Relaxed crystal structures

Pd13Zn3 (Amm2), relaxed in r2SCAN:
{"group": "Amm2", "cell": {"a": 7.812, "b": 7.615, "c": 7.889}, "sites": [["Pd", "2a", 0, 0, 0], ["Pd", "2a", 0, 0, 0.4978], ["Pd", "2b", 0.5, 0, 0.0035], ["Pd", "4c", 0.2556, 0, 0.2475], ["Pd", "4d", 0, 0.246, 0.7486], ["Pd", "4e", 0.5, 0.2276, 0.7419], ["Pd", "8f", 0.2545, 0.2439, 0.4992], ["Zn", "2b", 0.5, 0, 0.4777], ["Zn", "4c", 0.242, 0, 0.7563]]}

TiPd4Zn3 (I4/mmm), relaxed in r2SCAN:
{"group": "I4/mmm", "cell": {"a": 4.03, "c": 14.082}, "sites": [["Ti", "2a", 0, 0, 0], ["Pd", "8g", 0, 0.5, 0.1251], ["Zn", "2b", 0, 0, 0.5], ["Zn", "4e", 0, 0, 0.252]]}

ErPd3Zn2 (P63/mmc), relaxed in r2SCAN:
{"group": "P6_3/mmc", "cell": {"a": 4.336, "c": 12.257}, "sites": [["Er", "2b", 0, 0, 0.25], ["Pd", "2a", 0, 0, 0], ["Pd", "4f", "1/3", "2/3", 0.1308], ["Zn", "4f", "1/3", "2/3", 0.5789]]}

Nd6Pd13Zn4 (Im-3m), relaxed in r2SCAN:
{"group": "Im-3m", "cell": {"a": 9.609}, "sites": [["Nd", "12e", 0.303, 0, 0], ["Pd", "2a", 0, 0, 0], ["Pd", "24h", 0, 0.3294, 0.3294], ["Zn", "8c", 0.25, 0.25, 0.25]]}

NbPd6Zn (P4/mmm), relaxed in r2SCAN:
{"group": "P4/mmm", "cell": {"a": 3.93, "c": 7.736}, "sites": [["Nb", "1a", 0, 0, 0], ["Pd", "1c", 0.5, 0.5, 0], ["Pd", "1d", 0.5, 0.5, 0.5], ["Pd", "4i", 0, 0.5, 0.2479], ["Zn", "1b", 0, 0, 0.5]]}

Pd3Zn (I4/mmm), relaxed in r2SCAN:
{"group": "I4/mmm", "cell": {"a": 3.902, "c": 7.652}, "sites": [["Pd", "2a", 0, 0, 0], ["Pd", "4d", 0, 0.5, 0.25], ["Zn", "2b", 0, 0, 0.5]]}

Pd4Zn (R-3m), relaxed in r2SCAN:
{"group": "R-3m", "cell": {"a": 2.789, "c": 32.661}, "sites": [["Pd", "6c", 0, 0, 0.2015], ["Pd", "6c", 0, 0, 0.3951], ["Zn", "3a", 0, 0, 0]]}

NbPd2Zn (P4/mmm), relaxed in r2SCAN:
{"group": "P4/mmm", "cell": {"a": 2.843, "c": 7.437}, "sites": [["Nb", "1a", 0, 0, 0], ["Pd", "2h", 0.5, 0.5, 0.2692], ["Zn", "1b", 0, 0, 0.5]]}
